Relaxed point defects in AlPoI (P21/c)

Each is one defect in a periodic cell, named by the atoms that it adds and removes. Nearby atoms may have rearranged, and its site needn't be the most stable one. Unless it was free, the lattice is the bulk crystal's, which may come from another functional.

Be in place of one Al atom (Al15BeI16Po16, charge -1), relaxed in r2SCAN+rVV10:
48
Lattice="4.4523 -7.4755 7.3399 4.4523 7.4755 7.3399 -11.9775 -7.4755 7.157" pbc="T T T"
I -4.305 -2.677 2.858
Po -0.189 -0.971 2.995
Al -2.594 -1.364 4.207
Al -2.977 -5.164 6.595
Po -2.062 -2.569 6.641
I 2.013 -1.057 6.584
Po -5.449 -4.875 7.811
I -9.443 -6.441 7.87
Al -4.513 -2.282 7.867
Po 2.748 2.614 7.922
I -1.33 -6.432 8.034
Al 3.641 -2.39 7.994
I -1.336 1.028 8.035
Al 3.675 5.227 8.031
Po 2.801 -4.977 8.063
I -8.082 -10.18 10.09
I -8.096 -2.721 10.107
Al -4.896 -6.034 10.229
I 0.113 -2.656 10.179
Po -3.954 -8.622 10.304
Po -3.961 -1.147 10.297
Al 3.363 1.432 10.315
Be 3.329 -5.985 10.387
Po 4.268 -1.172 10.381
Al -6.418 -8.936 11.529
Po -7.357 -6.341 11.45
Po 0.961 -6.272 11.467
Al -6.427 -1.447 11.517
Po 0.893 1.137 11.537
I -3.211 -4.783 11.638
Al 1.822 -1.458 11.609
I 4.901 -4.85 11.687
I 5.013 2.689 11.756
I -1.778 -8.519 13.829
I -1.734 -1.052 13.817
Al -6.796 -12.689 13.928
Po -5.851 -10.093 13.933
Al -6.779 -5.171 13.861
Al 1.476 -5.214 13.889
Po -5.839 -2.589 13.928
I 6.454 -1.088 13.856
Po 2.404 -2.611 14.021
Po -0.994 -4.899 15.144
Al -0.054 -2.314 15.228
I -5.085 -6.422 15.268
Al -0.433 -6.026 17.571
Po -2.885 -6.325 18.805
I 1.272 -4.768 18.953

Be in place of one Al atom (Al15BeI16Po16, charge +1), relaxed in r2SCAN+rVV10:
48
Lattice="4.4523 -7.4755 7.3399 4.4523 7.4755 7.3399 -11.9775 -7.4755 7.157" pbc="T T T"
I -4.5 -2.806 2.831
Po -0.598 -0.684 3.169
Al -3.904 -1.546 4.915
I 1.996 -1.038 6.531
Al -3.042 -5.302 6.62
Po -2.132 -2.684 6.62
Po -5.505 -4.999 7.855
Al 3.688 -2.269 7.945
Po 2.644 2.67 7.932
I -9.712 -6.29 8.041
Po 2.88 -4.866 8.034
I -1.227 0.919 8.029
I -1.31 -6.434 8.059
Al -4.435 -2.513 8.135
Al 3.449 5.323 8.116
Be 4.668 -5.824 9.625
I -8.089 -10.134 10.048
I -8.001 -2.619 10.034
Po -3.954 -8.685 10.288
Al -4.894 -6.099 10.288
I 0.171 -2.924 10.328
Po 4.297 -1.081 10.34
Al 3.306 1.497 10.318
Po -3.914 -1.186 10.432
Po 1.361 -6.595 11.314
Al -6.441 -8.876 11.488
Po -7.371 -6.278 11.476
Po 0.854 1.053 11.544
I 5.109 -4.701 11.616
Al 1.879 -1.515 11.571
Al -6.439 -1.392 11.605
I -3.213 -4.833 11.686
I 4.954 2.879 11.656
Al -6.848 -12.498 13.699
I -1.618 -8.668 13.786
Al 1.716 -5.264 13.829
I -1.718 -1.098 13.844
I 6.375 -0.955 13.845
Po -5.801 -9.981 13.892
Al -6.848 -5.093 13.911
Po 2.514 -2.634 13.989
Po -5.985 -2.462 14.091
Po -0.83 -4.998 14.993
Al 0.023 -2.363 15.176
I -5.117 -6.364 15.257
Al -0.405 -6.077 17.492
Po -2.904 -6.282 18.674
I 1.193 -4.882 19.05

Be in place of one Al atom (Al15BeI16Po16, atomic moments summing to 0.6 μB), relaxed in r2SCAN+rVV10:
48
Lattice="4.4523 -7.4755 7.3399 4.4523 7.4755 7.3399 -11.9775 -7.4755 7.157" pbc="T T T"
I -4.366 -2.736 2.85
Po -0.365 -0.934 3.009
Al -2.722 -1.537 4.328
Al -2.996 -5.217 6.632
I 1.993 -1.055 6.557
Po -2.037 -2.63 6.713
Po -5.471 -4.889 7.818
I -9.496 -6.453 7.926
Al -4.523 -2.305 7.905
Po 2.725 2.6 7.899
Po 2.798 -4.923 8.014
Al 3.663 -2.332 7.971
Al 3.624 5.211 7.988
I -1.309 -6.451 8.054
I -1.308 1.019 8.067
I -8.091 -10.169 10.07
I -8.081 -2.707 10.087
Al -4.896 -6.04 10.236
Be 3.492 -5.836 10.246
I 0.12 -2.745 10.234
Po -3.958 -8.63 10.302
Po -3.961 -1.155 10.319
Al 3.345 1.461 10.311
Po 4.265 -1.137 10.374
Al -6.426 -8.933 11.52
Po -7.358 -6.335 11.456
Po 1.142 -6.34 11.465
Al -6.44 -1.437 11.53
Po 0.889 1.126 11.55
I -3.203 -4.798 11.649
Al 1.824 -1.466 11.608
I 4.942 -4.803 11.692
I 5.001 2.8 11.68
I -1.687 -8.509 13.767
I 6.429 -1.061 13.833
I -1.745 -1.046 13.808
Al -6.761 -12.668 13.897
Po -5.83 -10.073 13.929
Al -6.774 -5.176 13.869
Al 1.522 -5.197 13.934
Po -5.859 -2.575 13.957
Po 2.414 -2.595 14.032
Po -0.983 -4.91 15.114
Al -0.071 -2.308 15.222
I -5.075 -6.431 15.263
Al -0.43 -6.034 17.56
Po -2.892 -6.311 18.797
I 1.248 -4.783 18.975

Be in place of one Al atom (Al15BeI16Po16, charge +2, atomic moments summing to 0.6 μB), relaxed in r2SCAN+rVV10:
48
Lattice="4.4523 -7.4755 7.3399 4.4523 7.4755 7.3399 -11.9775 -7.4755 7.157" pbc="T T T"
I -4.492 -2.82 2.823
Po -0.569 -0.702 3.191
Al -3.906 -1.553 4.907
I 1.978 -1.032 6.544
Al -3.032 -5.299 6.627
Po -2.129 -2.684 6.614
Po -5.507 -4.99 7.844
Al 3.695 -2.276 7.902
Po 2.671 2.693 7.927
I -9.645 -6.329 8.001
I -1.22 0.924 8.019
I -1.316 -6.436 8.075
Po 2.936 -4.905 8.071
Al -4.438 -2.501 8.129
Al 3.472 5.351 8.096
Be 4.786 -5.919 9.608
I -8.098 -10.126 10.044
I -7.976 -2.59 10.011
Po -3.948 -8.683 10.289
Al -4.88 -6.097 10.267
I 0.134 -2.975 10.324
Po 4.198 -1.098 10.336
Al 3.306 1.543 10.338
Po -3.888 -1.174 10.422
Po 1.39 -6.601 11.309
Al -6.441 -8.878 11.477
Po -7.367 -6.275 11.47
I 5.159 -4.578 11.475
Po 0.854 1.041 11.544
Al 1.786 -1.561 11.616
Al -6.409 -1.378 11.588
I -3.244 -4.83 11.71
I 4.971 2.892 11.674
Al -6.785 -12.506 13.681
I -1.612 -8.659 13.775
Al 1.686 -5.273 13.844
I -1.702 -1.093 13.825
Po -5.789 -9.973 13.896
Al -6.809 -5.097 13.891
I 6.386 -0.865 13.873
Po 2.513 -2.646 14.004
Po -5.975 -2.462 14.077
Po -0.854 -5.001 14.988
Al 0.005 -2.371 15.188
I -5.131 -6.372 15.29
Al -0.395 -6.072 17.485
Po -2.9 -6.274 18.672
I 1.194 -4.869 19.047

Be in place of one Al atom (Al15BeI16Po16, charge +3), relaxed in r2SCAN+rVV10:
48
Lattice="4.4523 -7.4755 7.3399 4.4523 7.4755 7.3399 -11.9775 -7.4755 7.157" pbc="T T T"
Po -0.509 -0.533 3.215
Al -3.869 -1.662 4.854
Al -2.853 -5.398 6.491
Po -2.034 -2.751 6.535
I 1.941 -0.888 6.56
Po -5.366 -5.101 7.702
I -1.278 -6.591 8.032
I -9.774 -6.225 7.978
Po 2.747 -4.832 8.017
Al 3.474 -2.212 8.046
I -1.261 0.924 7.999
Al -4.333 -2.59 8.082
Po 2.782 2.769 8.066
Al 3.571 5.448 8.154
Be 4.614 -5.678 9.572
Al 4.589 1.592 9.735
I -7.898 -2.582 9.922
I -8.023 -10.035 9.965
Al -4.915 -6.148 10.205
I -0.091 -3.073 10.234
I -0.054 4.436 10.197
Po -3.954 -8.725 10.43
Po -3.865 -1.245 10.402
Po 3.766 -0.894 10.616
Po 1.321 -6.676 11.272
Po -7.44 -6.238 11.348
Po 1.27 0.773 11.291
I 5.095 -4.3 11.398
Al -6.403 -1.346 11.542
Al -6.493 -8.827 11.581
I -3.357 -4.945 11.799
I -3.295 2.541 11.762
I 5.205 2.906 11.774
Al 0.497 -1.677 12.235
Al -6.956 -12.43 13.699
Al -6.924 -4.889 13.668
I -1.544 -8.753 13.777
Al 1.579 -5.385 13.819
I -1.616 -1.272 13.817
Po 2.355 -2.737 13.916
I 6.404 -0.99 13.876
Po -5.957 -9.888 14.042
Po -5.912 -2.37 14.038
Po -0.933 -5.126 15.043
I -5.272 -6.243 15.293
Al 0.052 -2.6 15.45
Al -0.405 -6.156 17.539
Po -2.925 -6.256 18.666
